Relaxed structures from a DFT study of the reaction O-Hf(C5H5)(NMe2)2* + H2O → O-Hf(NMe2)2(OH)* + CpH (co-reactant's ligand exchange; following O-H* + HfCp(NMe2)3 → O-Hf(C5H5)(NMe2)2* + HNMe2; the grafted Hf is bonded to one O of the surface) on α-cristobalite SiO2(101) with 4.9 single silanols per nm²

They can include metastable forms and reference structures, such as a clean host or a free molecule. Learned potentials proposed many of the starting structures, and made any amorphous part.

A slab (C9H34HfN2O65Si32), relaxed in r2SCAN+rVV10 with the first 40 atoms held:
143
Lattice="12.8567 0 0 -2.0524 12.6918 0 0 0 25" pbc="T T F"
H 7.08 2.814 6
H 3.353 5.987 6
H -0.375 9.16 6
H 8.755 12.333 6
H 1.73 0.184 6.474
H 10.859 3.357 6.474
H 7.132 6.53 6.474
H 3.405 9.703 6.474
O 5.86 1.102 7.332
O 2.133 4.275 7.332
O 11.262 7.448 7.332
O 7.535 10.621 7.332
Si 6.589 2.542 7.355
Si 2.862 5.715 7.355
Si -0.866 8.888 7.355
Si 8.264 12.061 7.355
Si 2.254 0.294 7.843
O 9.266 0.518 7.774
Si 11.383 3.467 7.843
O 5.539 3.691 7.774
Si 7.656 6.64 7.843
O 1.812 6.864 7.774
Si 3.929 9.813 7.843
O 10.942 10.037 7.774
O 0 2.816 7.898
O 9.129 5.989 7.898
O 5.402 9.162 7.898
O 1.675 12.335 7.898
Si 5.232 0.017 8.345
O 2.383 1.84 8.29
Si 1.505 3.19 8.345
O 11.512 5.013 8.29
Si 10.634 6.363 8.345
O 7.785 8.186 8.29
Si 6.907 9.536 8.345
O 4.058 11.358 8.29
O 7.806 2.577 8.414
O 4.078 5.75 8.414
O 0.351 8.923 8.414
O 9.48 12.096 8.414
Si 9.1 1.719 8.843
O 10.409 2.667 8.867
Si 5.381 4.893 8.855
O 6.681 5.85 8.864
Si 1.65 8.066 8.853
O 2.954 9.019 8.864
Si 10.776 11.237 8.853
O -0.776 12.192 8.865
O 5.232 0.631 9.847
O 1.513 3.808 9.837
O 10.683 7.018 9.816
O 6.983 10.18 9.816
O 8.827 1.144 10.322
O 10.564 10.654 10.345
O 5.221 4.332 10.365
O 1.468 7.491 10.354
O 9.333 5.279 11.22
O 5.535 8.478 11.186
Si 6.314 9.898 11.245
Si 4.647 0.385 11.334
Si 0.94 3.579 11.326
Si 10.052 6.728 11.264
O 1.781 11.682 11.339
O 0.201 2.146 11.403
O 8.988 7.89 11.622
O 5.282 11.092 11.564
O -0.09 4.768 11.694
O 10.9 0.628 11.822
Si 9.435 1.294 11.811
O 3.663 1.595 11.754
Si 5.757 4.532 11.883
Si 1.978 7.695 11.877
Si 11.083 10.823 11.869
O -0.302 10.185 12.031
O 7.236 3.927 12.091
O 3.458 7.078 12.083
O 9.593 2.846 12.233
Si 8.794 4.242 12.349
O 5.855 6.099 12.28
Si 4.998 7.463 12.332
O 2.096 9.249 12.284
O -1.662 12.376 12.3
O 5.853 0.376 12.417
Si 12.364 1.043 12.371
O 2.161 3.658 12.382
O 11.217 6.784 12.382
O 7.46 9.9 12.385
Si 1.216 10.604 12.413
Si 5.127 12.2 12.736
O 8.443 0.511 12.819
Si 3.451 2.784 12.831
Si -0.328 5.933 12.799
Si 8.775 9.032 12.75
O 10.054 10.017 12.835
O 4.751 3.747 12.871
O 0.959 6.913 12.859
O 9.025 4.917 13.817
O 5.176 8.202 13.785
O 12.172 1.571 13.875
O 1.342 11.195 13.897
H 9.936 4.888 14.146
H 6.074 8.184 14.145
H 4.925 10.462 14.089
O 8.428 8.324 14.179
O 4.978 11.424 14.158
H -0.097 2.19 14.345
O 3.073 2.263 14.311
O -0.694 5.317 14.251
H 8.766 7.43 14.309
H -0.078 4.67 14.648
H 1.405 0.076 14.919
H 3.444 1.511 14.918
H 10.786 11.732 14.93
H 1.757 2.996 14.978
H 3.03 8.79 15.148
O 0.868 3.318 15.289
H 5.84 0.416 15.37
C -1.324 12.205 15.576
H 5.443 2.069 15.863
Hf 1.33 11.312 15.861
C 5.327 1.009 16.128
C 2.749 9.294 16.061
H 0.206 0.247 16.206
N 3.91 0.644 16.193
H 0.841 3.163 16.237
H 4.371 10.806 16.311
N -0.607 11.222 16.378
H 10.561 9.98 16.52
H 0.842 8.294 16.627
C 3.466 10.35 16.68
C 1.6 9.032 16.845
H 5.835 0.848 17.089
H 3.335 2.483 17.067
C -1.533 10.439 17.162
H 2.19 1.139 17.306
C 3.249 1.402 17.251
H -1.021 9.644 17.7
C 2.763 10.732 17.847
H 10.797 11.066 17.895
C 1.615 9.92 17.95
H 3.696 1.206 18.235
H 3.049 11.52 18.527
H 0.87 9.983 18.728

A slab (C9H34HfN2O65Si32), relaxed in r2SCAN+rVV10 with the first 40 atoms held:
143
Lattice="12.8567 0 0 -2.0524 12.6918 0 0 0 25" pbc="T T F"
H 7.08 2.814 6
H 3.353 5.987 6
H -0.375 9.16 6
H 8.755 12.333 6
H 1.73 0.184 6.474
H 10.859 3.357 6.474
H 7.132 6.53 6.474
H 3.405 9.703 6.474
O 5.86 1.102 7.332
O 2.133 4.275 7.332
O 11.262 7.448 7.332
O 7.535 10.621 7.332
Si 6.589 2.542 7.355
Si 2.862 5.715 7.355
Si -0.866 8.888 7.355
Si 8.264 12.061 7.355
Si 2.254 0.294 7.843
O 9.266 0.518 7.774
Si 11.383 3.467 7.843
O 5.539 3.691 7.774
Si 7.656 6.64 7.843
O 1.812 6.864 7.774
Si 3.929 9.813 7.843
O 10.942 10.037 7.774
O 0 2.816 7.898
O 9.129 5.989 7.898
O 5.402 9.162 7.898
O 1.675 12.335 7.898
Si 5.232 0.017 8.345
O 2.383 1.84 8.29
Si 1.505 3.19 8.345
O 11.512 5.013 8.29
Si 10.634 6.363 8.345
O 7.785 8.186 8.29
Si 6.907 9.536 8.345
O 4.058 11.358 8.29
O 7.806 2.577 8.414
O 4.078 5.75 8.414
O 0.351 8.923 8.414
O 9.48 12.096 8.414
Si 9.101 1.721 8.843
O 10.41 2.668 8.867
Si 5.38 4.892 8.855
O 6.681 5.849 8.864
Si 1.65 8.065 8.855
O 2.954 9.018 8.864
Si 10.776 11.238 8.853
O -0.774 12.19 8.866
O 1.542 3.833 9.82
O 10.678 7.001 9.825
O 6.98 10.172 9.818
O 5.223 0.622 9.852
O 8.837 1.16 10.331
O 5.215 4.327 10.362
O 1.459 7.492 10.356
O 10.552 10.674 10.351
O 9.293 5.271 11.225
O 5.528 8.466 11.19
Si 6.307 9.887 11.245
Si 4.639 0.364 11.34
O 0.177 2.125 11.26
Si 0.931 3.559 11.283
Si 10.042 6.708 11.271
O 1.794 11.647 11.341
O -0.121 4.732 11.643
O 8.998 7.886 11.633
O 5.278 11.084 11.562
Si 9.423 1.304 11.827
O 3.642 1.559 11.772
O 10.898 0.662 11.869
Si 5.725 4.517 11.89
Si 1.956 7.671 11.887
Si 11.071 10.832 11.877
O -0.318 10.19 12.025
O 7.204 3.907 12.11
O 3.443 7.07 12.087
Si 12.396 1.07 12.316
O 9.576 2.853 12.282
O 5.834 6.083 12.289
Si 4.984 7.453 12.336
O 2.054 9.218 12.325
O -1.671 12.386 12.321
O 5.849 0.362 12.42
O 2.119 3.612 12.369
Si 8.756 4.246 12.366
O 11.2 6.723 12.398
O 7.453 9.889 12.385
Si 1.2 10.594 12.427
Si 5.122 12.186 12.739
O 8.435 0.503 12.822
Si 3.412 2.753 12.844
Si -0.338 5.865 12.785
Si 8.771 9.03 12.757
O 10.041 10.027 12.841
O 4.704 3.735 12.861
O 0.947 6.85 12.852
O 12.449 1.696 13.814
O 8.979 4.937 13.829
O 5.16 8.195 13.788
O 1.309 11.205 13.9
H 12.068 2.568 13.958
H 4.916 10.443 14.088
H 9.887 4.923 14.163
O -0.685 5.174 14.207
H 6.057 8.182 14.15
O 8.423 8.323 14.186
O 4.988 11.405 14.158
O 3.039 2.263 14.328
H 8.744 7.423 14.31
H 0.037 4.713 14.712
H 3.409 1.52 14.931
H 1.41 0.158 14.952
H 10.744 11.882 14.952
H 1.747 3.241 15.091
H 2.867 8.743 15.113
H 5.816 0.333 15.375
O 1.169 3.878 15.566
C -1.342 12.309 15.603
H 5.47 2.003 15.843
Hf 1.263 11.325 15.87
H 1.781 4.485 15.991
C 2.615 9.248 16.035
C 5.326 0.951 16.127
H 0.236 0.372 16.243
N 3.901 0.629 16.215
H 4.292 10.701 16.283
N -0.673 11.276 16.384
H 10.445 10.105 16.528
H 0.676 8.315 16.61
C 3.373 10.273 16.653
C 1.465 9.021 16.827
H 5.839 0.793 17.085
H 3.412 2.487 17.097
C -1.625 10.527 17.168
H 2.206 1.212 17.329
C 3.277 1.411 17.278
H -1.141 9.707 17.695
C 2.695 10.671 17.829
C 1.519 9.9 17.938
H 10.738 11.17 17.911
H 3.719 1.188 18.259
H 3.014 11.445 18.513
H 0.783 9.985 18.722

A slab (C9H34HfN2O65Si32), relaxed in r2SCAN+rVV10 with the first 40 atoms held:
143
Lattice="12.8567 0 0 -2.0524 12.6918 0 0 0 25" pbc="T T F"
H 7.08 2.814 6
H 3.353 5.987 6
H -0.375 9.16 6
H 8.755 12.333 6
H 1.73 0.184 6.474
H 10.859 3.357 6.474
H 7.132 6.53 6.474
H 3.405 9.703 6.474
O 5.86 1.102 7.332
O 2.133 4.275 7.332
O 11.262 7.448 7.332
O 7.535 10.621 7.332
Si 6.589 2.542 7.355
Si 2.862 5.715 7.355
Si -0.866 8.888 7.355
Si 8.264 12.061 7.355
Si 2.254 0.294 7.843
O 9.266 0.518 7.774
Si 11.383 3.467 7.843
O 5.539 3.691 7.774
Si 7.656 6.64 7.843
O 1.812 6.864 7.774
Si 3.929 9.813 7.843
O 10.942 10.037 7.774
O 0 2.816 7.898
O 9.129 5.989 7.898
O 5.402 9.162 7.898
O 1.675 12.335 7.898
Si 5.232 0.017 8.345
O 2.383 1.84 8.29
Si 1.505 3.19 8.345
O 11.512 5.013 8.29
Si 10.634 6.363 8.345
O 7.785 8.186 8.29
Si 6.907 9.536 8.345
O 4.058 11.358 8.29
O 7.806 2.577 8.414
O 4.078 5.75 8.414
O 0.351 8.923 8.414
O 9.48 12.096 8.414
Si 9.102 1.72 8.843
Si 10.776 11.237 8.85
O 10.41 2.669 8.868
Si 5.38 4.892 8.857
O 6.681 5.85 8.863
Si 1.649 8.064 8.854
O 2.954 9.018 8.864
O -0.775 12.19 8.866
O 5.229 0.627 9.849
O 1.523 3.84 9.82
O 10.674 7.013 9.818
O 6.98 10.172 9.82
O 8.856 1.14 10.327
O 10.548 10.659 10.341
O 5.222 4.33 10.367
O 1.456 7.49 10.354
O 9.302 5.284 11.225
O 5.53 8.468 11.192
Si 6.309 9.888 11.248
Si 4.637 0.367 11.333
O 0.19 2.126 11.261
Si 0.925 3.573 11.293
Si 10.043 6.723 11.266
O 1.788 11.652 11.32
O 8.991 7.896 11.626
O 5.279 11.085 11.567
O -0.122 4.74 11.677
Si 9.422 1.306 11.829
O 3.642 1.563 11.761
O 10.895 0.654 11.921
Si 5.73 4.521 11.897
Si 1.955 7.675 11.883
Si 11.075 10.824 11.86
O -0.315 10.182 12.012
O 7.213 3.927 12.125
O 3.441 7.071 12.08
Si 12.407 1.073 12.305
O 9.569 2.855 12.255
O 5.828 6.087 12.299
Si 4.979 7.456 12.337
O 2.064 9.226 12.309
O -1.664 12.382 12.286
O 5.84 0.357 12.42
O 2.131 3.625 12.36
Si 8.771 4.255 12.367
O 11.209 6.765 12.38
O 7.452 9.892 12.392
Si 1.202 10.596 12.406
Si 5.117 12.188 12.741
O 8.427 0.511 12.824
Si 3.413 2.756 12.835
Si -0.349 5.891 12.802
Si 8.774 9.034 12.757
O 10.043 10.036 12.837
O 4.713 3.727 12.864
O 0.947 6.867 12.855
O 12.502 1.834 13.736
O 9.024 4.932 13.83
O 5.148 8.203 13.788
O 1.311 11.215 13.877
H 9.945 4.924 14.135
H 4.91 10.449 14.092
O -0.735 5.272 14.24
H 6.04 8.177 14.161
O 8.448 8.332 14.192
O 4.986 11.41 14.164
O 3.022 2.252 14.313
H 8.779 7.435 14.316
H 12.032 1.502 14.501
H -0.112 4.65 14.694
H 3.391 1.51 14.893
H 10.729 11.877 14.884
H 1.385 0.172 14.959
H 1.548 3.123 15.042
H 2.893 8.75 15.044
H 5.785 0.299 15.393
O 0.964 3.697 15.577
C -1.373 12.286 15.569
Hf 1.244 11.292 15.845
H 5.429 1.967 15.862
C 2.61 9.22 15.974
C 5.291 0.914 16.145
H 1.571 4.248 16.078
H 0.188 0.309 16.248
N 3.869 0.582 16.234
H 10.429 10.009 16.309
H 4.261 10.681 16.312
N -0.712 11.223 16.311
H 0.669 8.246 16.462
C 3.338 10.233 16.646
C 1.441 8.954 16.726
C -1.679 10.408 17.007
H 5.806 0.758 17.104
H 3.355 2.446 17.085
H 2.165 1.16 17.336
C 3.234 1.372 17.282
H -1.199 9.566 17.501
C 2.623 10.586 17.815
H 10.638 10.99 17.768
C 1.454 9.798 17.865
H 3.677 1.17 18.268
H 2.914 11.341 18.531
H 0.695 9.85 18.63

A slab (C9H34HfN2O65Si32), relaxed in r2SCAN+rVV10 with the first 40 atoms held:
143
Lattice="12.8567 0 0 -2.0524 12.6918 0 0 0 25" pbc="T T F"
H 7.08 2.814 6
H 3.353 5.987 6
H -0.375 9.16 6
H 8.755 12.333 6
H 1.73 0.184 6.474
H 10.859 3.357 6.474
H 7.132 6.53 6.474
H 3.405 9.703 6.474
O 5.86 1.102 7.332
O 2.133 4.275 7.332
O 11.262 7.448 7.332
O 7.535 10.621 7.332
Si 6.589 2.542 7.355
Si 2.862 5.715 7.355
Si -0.866 8.888 7.355
Si 8.264 12.061 7.355
Si 2.254 0.294 7.843
O 9.266 0.518 7.774
Si 11.383 3.467 7.843
O 5.539 3.691 7.774
Si 7.656 6.64 7.843
O 1.812 6.864 7.774
Si 3.929 9.813 7.843
O 10.942 10.037 7.774
O 0 2.816 7.898
O 9.129 5.989 7.898
O 5.402 9.162 7.898
O 1.675 12.335 7.898
Si 5.232 0.017 8.345
O 2.383 1.84 8.29
Si 1.505 3.19 8.345
O 11.512 5.013 8.29
Si 10.634 6.363 8.345
O 7.785 8.186 8.29
Si 6.907 9.536 8.345
O 4.058 11.358 8.29
O 7.806 2.577 8.414
O 4.078 5.75 8.414
O 0.351 8.923 8.414
O 9.48 12.096 8.414
Si 9.109 1.72 8.85
Si 10.78 11.241 8.842
O 10.406 2.68 8.864
Si 5.374 4.89 8.856
O 6.68 5.842 8.867
Si 1.646 8.064 8.852
O 2.954 9.014 8.866
O -0.773 12.193 8.863
O 5.242 0.626 9.847
O 1.555 3.882 9.793
O 10.63 6.996 9.834
O 6.972 10.139 9.837
O 8.946 1.142 10.349
O 1.414 7.489 10.344
O 10.565 10.668 10.331
O 5.167 4.313 10.356
O 0.158 2.143 11.138
Si 0.904 3.578 11.226
Si 4.656 0.361 11.333
O 9.204 5.36 11.303
Si 10.012 6.77 11.305
O 5.507 8.483 11.264
Si 6.323 9.885 11.287
O 1.851 11.623 11.336
O -0.157 4.736 11.592
O 5.314 11.108 11.589
O 3.627 1.544 11.727
O 9.024 7.975 11.711
Si -1.732 10.881 11.831
Si 9.462 1.35 11.87
Si 5.654 4.483 11.891
Si 1.94 7.641 11.867
O 3.42 7.01 11.993
O -0.284 10.198 11.984
O 10.949 0.767 12.095
O 7.134 3.862 12.088
O 9.549 2.921 12.25
O -1.57 12.448 12.204
Si 12.504 1.134 12.304
O 2.076 3.601 12.328
O 5.793 6.044 12.299
Si 4.939 7.419 12.346
O 2.067 9.182 12.322
O 5.86 0.391 12.419
Si 8.665 4.261 12.359
O 11.202 6.744 12.398
O 7.46 9.899 12.434
Si 1.235 10.572 12.411
Si -0.357 5.851 12.749
O 8.441 0.555 12.831
Si 3.344 2.715 12.814
O 0.934 6.822 12.841
Si 8.836 9.138 12.837
O 10.074 10.175 12.827
Si 5.137 12.222 12.75
O 4.641 3.695 12.876
O -0.115 1.874 13.741
O 5.079 8.095 13.822
O 8.778 4.878 13.881
O 1.331 11.179 13.886
H 0.816 1.946 14.02
O 2.842 2.143 14.232
H -0.441 4.185 14.228
O -0.698 5.113 14.162
H 9.677 5.073 14.182
H 5.067 10.508 14.158
O 4.984 11.47 14.184
O 8.792 8.579 14.345
H 5.639 7.583 14.432
H 8.111 7.95 14.637
H 7.534 5.903 14.702
H 10.713 11.654 14.844
H 3.246 1.455 14.861
H -0.712 12.678 14.907
H 3.029 8.814 15.116
O 7.029 6.605 15.164
H 5.681 0.395 15.366
C -1.414 12.104 15.526
H 5.244 2.048 15.818
Hf 1.234 11.265 15.855
C 2.713 9.282 16.037
C 5.157 0.993 16.113
H 7.058 6.381 16.098
H 0.112 0.133 16.166
N 3.755 0.593 16.208
H 10.491 9.791 16.312
N -0.714 11.092 16.306
H 4.273 10.845 16.352
H 0.83 8.206 16.537
C 3.378 10.349 16.694
C 1.558 8.963 16.789
H 3.104 2.441 17.005
C -1.651 10.246 17.01
H 5.682 0.874 17.073
C 3.074 1.368 17.239
H 2.028 1.069 17.318
H -1.134 9.446 17.537
H 10.626 10.823 17.745
C 1.514 9.828 17.911
C 2.636 10.681 17.853
H 3.544 1.232 18.224
H 2.877 11.467 18.554
H 0.746 9.851 18.669

A slab (C9H32HfN2O64Si32), relaxed in r2SCAN+rVV10 with the first 40 atoms held:
140
Lattice="12.8567 0 0 -2.0524 12.6918 0 0 0 25" pbc="T T F"
H 7.08 2.814 6
H 3.353 5.987 6
H -0.375 9.16 6
H 8.755 12.333 6
H 1.73 0.184 6.474
H 10.859 3.357 6.474
H 7.132 6.53 6.474
H 3.405 9.703 6.474
O 5.86 1.102 7.332
O 2.133 4.275 7.332
O 11.262 7.448 7.332
O 7.535 10.621 7.332
Si 6.589 2.542 7.355
Si 2.862 5.715 7.355
Si -0.866 8.888 7.355
Si 8.264 12.061 7.355
Si 2.254 0.294 7.843
O 9.266 0.518 7.774
Si 11.383 3.467 7.843
O 5.539 3.691 7.774
Si 7.656 6.64 7.843
O 1.812 6.864 7.774
Si 3.929 9.813 7.843
O 10.942 10.037 7.774
O 0 2.816 7.898
O 9.129 5.989 7.898
O 5.402 9.162 7.898
O 1.675 12.335 7.898
Si 5.232 0.017 8.345
O 2.383 1.84 8.29
Si 1.505 3.19 8.345
O 11.512 5.013 8.29
Si 10.634 6.363 8.345
O 7.785 8.186 8.29
Si 6.907 9.536 8.345
O 4.058 11.358 8.29
O 7.806 2.577 8.414
O 4.078 5.75 8.414
O 0.351 8.923 8.414
O 9.48 12.096 8.414
Si 9.108 1.721 8.851
O 10.408 2.678 8.864
Si 5.376 4.891 8.861
O 6.68 5.845 8.864
Si 1.649 8.064 8.854
O 2.954 9.017 8.865
Si 10.777 11.238 8.85
O -0.774 12.19 8.865
O 5.22 0.618 9.85
O 1.535 3.874 9.797
O 10.662 7.006 9.823
O 6.955 10.167 9.824
O 10.551 10.67 10.345
O 8.937 1.156 10.354
O 5.186 4.337 10.371
O 1.442 7.491 10.351
O 0.137 2.151 11.176
Si 0.876 3.595 11.233
O 9.177 5.359 11.228
O 5.467 8.513 11.225
Si 4.602 0.398 11.33
Si 9.986 6.763 11.26
Si 6.267 9.925 11.254
O 1.748 11.685 11.363
O -0.187 4.763 11.578
O 8.983 7.98 11.597
O 5.262 11.15 11.553
O 3.609 1.619 11.694
Si 9.422 1.384 11.883
Si 5.648 4.537 11.915
Si 1.91 7.684 11.889
Si 11.055 10.868 11.869
O 10.904 0.799 12.134
O 3.391 7.082 12.114
O -0.348 10.21 12.063
O 7.126 3.937 12.157
Si 12.461 1.149 12.34
O 9.514 2.951 12.26
O 2.044 3.651 12.336
O 5.768 6.107 12.298
O 2.02 9.235 12.308
O -1.659 12.434 12.253
O 5.8 0.407 12.422
Si 8.673 4.322 12.374
O 11.14 6.757 12.395
Si 4.928 7.482 12.36
O 7.408 9.932 12.4
Si 1.177 10.613 12.443
Si -0.401 5.877 12.735
Si 5.089 12.249 12.734
O 8.383 0.588 12.827
Si 3.323 2.767 12.808
O 0.873 6.869 12.834
Si 8.744 9.091 12.751
O 9.997 10.112 12.841
O 4.613 3.754 12.882
O -0.136 1.889 13.774
O 8.911 5.019 13.832
O 5.103 8.213 13.816
O 1.317 11.196 13.925
H 0.8 1.965 14.035
O -0.742 5.135 14.147
H 4.858 10.512 14.094
O 2.823 2.162 14.211
H -0.437 4.224 14.237
H 9.822 4.978 14.158
H 5.997 8.202 14.183
O 8.434 8.354 14.172
O 4.965 11.47 14.155
H 8.725 7.439 14.26
H 1.342 0 14.901
H 3.247 1.497 14.861
H 10.719 11.659 14.927
H 3.022 8.824 15.239
H 5.697 0.454 15.318
C -1.396 12.153 15.568
H 5.271 2.121 15.729
Hf 1.266 11.339 15.894
C 5.188 1.075 16.056
C 2.731 9.35 16.137
H 0.138 0.215 16.173
N 3.785 0.678 16.185
H 4.319 10.905 16.339
N -0.674 11.192 16.392
H 10.522 9.913 16.546
H 0.853 8.32 16.74
C 3.424 10.44 16.722
C 1.592 9.083 16.933
H 5.726 0.982 17.01
H 3.156 2.538 16.973
C 3.127 1.469 17.221
C -1.59 10.406 17.184
H 2.081 1.173 17.323
H -1.062 9.636 17.744
C 2.715 10.841 17.879
H 10.717 11.034 17.899
C 1.586 10.004 18.01
H 3.615 1.341 18.197
H 2.983 11.656 18.535
H 0.841 10.073 18.787

A slab (C4H28HfN2O65Si32), relaxed in r2SCAN+rVV10 with the first 40 atoms held:
132
Lattice="12.8567 0 0 -2.0524 12.6918 0 0 0 25" pbc="T T F"
H 7.08 2.814 6
H 3.353 5.987 6
H -0.375 9.16 6
H 8.755 12.333 6
H 1.73 0.184 6.474
H 10.859 3.357 6.474
H 7.132 6.53 6.474
H 3.405 9.703 6.474
O 5.86 1.102 7.332
O 2.133 4.275 7.332
O 11.262 7.448 7.332
O 7.535 10.621 7.332
Si 6.589 2.542 7.355
Si 2.862 5.715 7.355
Si -0.866 8.888 7.355
Si 8.264 12.061 7.355
Si 2.254 0.294 7.843
O 9.266 0.518 7.774
Si 11.383 3.467 7.843
O 5.539 3.691 7.774
Si 7.656 6.64 7.843
O 1.812 6.864 7.774
Si 3.929 9.813 7.843
O 10.942 10.037 7.774
O 0 2.816 7.898
O 9.129 5.989 7.898
O 5.402 9.162 7.898
O 1.675 12.335 7.898
Si 5.232 0.017 8.345
O 2.383 1.84 8.29
Si 1.505 3.19 8.345
O 11.512 5.013 8.29
Si 10.634 6.363 8.345
O 7.785 8.186 8.29
Si 6.907 9.536 8.345
O 4.058 11.358 8.29
O 7.806 2.577 8.414
O 4.078 5.75 8.414
O 0.351 8.923 8.414
O 9.48 12.096 8.414
Si 9.108 1.72 8.852
O 10.407 2.678 8.864
Si 5.377 4.891 8.854
O 6.679 5.849 8.863
Si 1.65 8.063 8.851
O 2.952 9.021 8.864
Si 10.781 11.238 8.853
O -0.776 12.195 8.864
O 5.228 0.688 9.811
O 1.523 3.839 9.818
O 10.658 7.006 9.823
O 6.902 10.177 9.831
O 5.197 4.308 10.349
O 1.462 7.46 10.336
O 10.59 10.659 10.35
O 8.946 1.145 10.357
O 9.175 5.367 11.239
O 1.73 11.722 11.217
Si 4.544 0.457 11.252
O 0.074 2.185 11.252
Si 0.854 3.606 11.262
Si 9.978 6.774 11.261
O 5.466 8.533 11.288
Si 6.258 9.941 11.289
O 3.542 1.662 11.623
O -0.171 4.815 11.581
O 8.972 7.993 11.587
O 5.245 11.148 11.661
Si 9.424 1.382 11.889
Si 5.661 4.528 11.886
Si 1.934 7.698 11.867
Si 11.086 10.87 11.88
O 3.399 7.076 12.136
O -0.302 10.256 12.117
O 10.885 0.776 12.186
O 9.524 2.95 12.249
O 7.134 3.917 12.151
O 5.79 6.098 12.238
O 2.066 9.269 12.188
O -1.657 12.438 12.245
O 5.746 0.49 12.344
Si 12.446 1.135 12.395
O 2.007 3.648 12.388
Si 8.676 4.318 12.375
O 11.13 6.785 12.398
Si 4.941 7.462 12.395
O 7.435 9.976 12.399
Si 1.25 10.656 12.354
Si -0.393 5.931 12.736
Si 8.756 9.106 12.746
Si 5.009 12.341 12.718
O 8.353 0.607 12.833
Si 3.318 2.78 12.792
O 4.61 3.763 12.842
O 0.87 6.936 12.825
O 10.031 10.097 12.838
O 8.91 4.994 13.842
O 1.577 11.298 13.78
O -0.136 1.791 13.86
O 5.14 8.09 13.883
H 0.79 1.785 14.153
O 2.961 2.117 14.21
H 9.82 4.956 14.168
O -0.732 5.204 14.155
H 6.052 8.128 14.2
O 8.414 8.376 14.161
O 4.594 11.753 14.202
H -0.308 4.357 14.333
H 8.77 7.492 14.301
H 6.308 1.59 14.563
H 5.116 11.089 14.671
H 3.656 1.636 14.797
H -0.502 11.741 15.171
C 5.904 1.852 15.538
H 5.629 2.913 15.495
Hf 2.511 11.657 15.48
N 4.73 1.039 15.873
C -0.457 11.471 16.227
H 6.703 1.746 16.283
H -1.039 10.549 16.367
O 3.818 10.51 16.388
H 3.842 9.612 16.714
N 0.919 11.295 16.66
H -0.957 12.264 16.802
H 3.878 2.651 16.946
C 4.12 1.589 17.089
H 3.201 1.058 17.33
H 4.797 1.52 17.951
C 0.984 10.926 18.06
H 0.44 9.99 18.25
H 2.019 10.791 18.378
H 0.532 11.698 18.699

A slab (C4H28HfN2O65Si32), relaxed in r2SCAN+rVV10 with the first 40 atoms held:
132
Lattice="12.8567 0 0 -2.0524 12.6918 0 0 0 25" pbc="T T F"
H 7.08 2.814 6
H 3.353 5.987 6
H -0.375 9.16 6
H 8.755 12.333 6
H 1.73 0.184 6.474
H 10.859 3.357 6.474
H 7.132 6.53 6.474
H 3.405 9.703 6.474
O 5.86 1.102 7.332
O 2.133 4.275 7.332
O 11.262 7.448 7.332
O 7.535 10.621 7.332
Si 6.589 2.542 7.355
Si 2.862 5.715 7.355
Si -0.866 8.888 7.355
Si 8.264 12.061 7.355
Si 2.254 0.294 7.843
O 9.266 0.518 7.774
Si 11.383 3.467 7.843
O 5.539 3.691 7.774
Si 7.656 6.64 7.843
O 1.812 6.864 7.774
Si 3.929 9.813 7.843
O 10.942 10.037 7.774
O 0 2.816 7.898
O 9.129 5.989 7.898
O 5.402 9.162 7.898
O 1.675 12.335 7.898
Si 5.232 0.017 8.345
O 2.383 1.84 8.29
Si 1.505 3.19 8.345
O 11.512 5.013 8.29
Si 10.634 6.363 8.345
O 7.785 8.186 8.29
Si 6.907 9.536 8.345
O 4.058 11.358 8.29
O 7.806 2.577 8.414
O 4.078 5.75 8.414
O 0.351 8.923 8.414
O 9.48 12.096 8.414
Si 9.108 1.72 8.852
O 10.407 2.678 8.864
Si 5.377 4.891 8.854
O 6.679 5.849 8.863
Si 1.65 8.063 8.851
O 2.952 9.021 8.864
Si 10.781 11.238 8.853
O -0.776 12.195 8.863
O 5.229 0.687 9.812
O 1.522 3.84 9.818
O 10.658 7.007 9.823
O 6.901 10.177 9.831
O 5.197 4.308 10.349
O 1.461 7.46 10.336
O 8.946 1.145 10.358
O 10.591 10.659 10.35
O 9.173 5.37 11.239
O 1.729 11.724 11.221
Si 4.544 0.459 11.253
O 0.073 2.187 11.251
Si 0.853 3.608 11.261
Si 9.978 6.776 11.261
O 5.464 8.536 11.29
Si 6.257 9.943 11.289
O 3.542 1.665 11.619
O -0.172 4.817 11.58
O 8.972 7.996 11.586
O 5.245 11.152 11.661
Si 9.424 1.384 11.888
Si 5.661 4.529 11.886
Si 1.933 7.699 11.868
Si 11.086 10.872 11.88
O 3.398 7.077 12.136
O -0.302 10.258 12.12
O 10.885 0.778 12.187
O 9.524 2.953 12.246
O 7.133 3.918 12.152
O 5.789 6.099 12.236
O 2.065 9.27 12.188
O -1.657 12.44 12.244
O 5.744 0.493 12.346
Si 12.445 1.137 12.395
O 2.007 3.65 12.387
Si 8.676 4.32 12.375
O 11.129 6.787 12.398
Si 4.94 7.462 12.395
O 7.434 9.978 12.399
Si 1.25 10.657 12.357
Si -0.394 5.932 12.736
Si 8.756 9.109 12.745
Si 5.009 12.344 12.719
O 8.352 0.611 12.834
Si 3.318 2.781 12.789
O 4.61 3.764 12.842
O 0.869 6.937 12.825
O 10.03 10.099 12.839
O 8.91 4.994 13.842
O 1.578 11.298 13.784
O -0.136 1.794 13.859
O 5.137 8.087 13.883
H 0.791 1.787 14.152
O 2.957 2.117 14.205
H 9.821 4.958 14.168
O -0.734 5.204 14.154
H 6.048 8.129 14.202
O 8.413 8.378 14.16
O 4.595 11.757 14.203
H -0.312 4.356 14.33
H 8.771 7.494 14.3
H 6.331 1.573 14.614
H 5.119 11.101 14.68
H 3.649 1.632 14.792
H -0.512 11.661 15.175
H 5.607 2.91 15.491
Hf 2.515 11.655 15.482
C 5.891 1.853 15.568
N 4.715 1.034 15.882
C -0.455 11.395 16.231
H 6.664 1.772 16.342
H -1.005 10.455 16.376
O 3.838 10.519 16.386
N 0.928 11.268 16.66
H 3.851 9.636 16.753
H -0.979 12.172 16.806
H 3.836 2.645 16.936
C 4.079 1.585 17.085
H 3.157 1.05 17.309
H 4.74 1.519 17.959
C 1.01 10.913 18.063
H 0.502 9.959 18.262
H 2.05 10.819 18.379
H 0.531 11.673 18.697
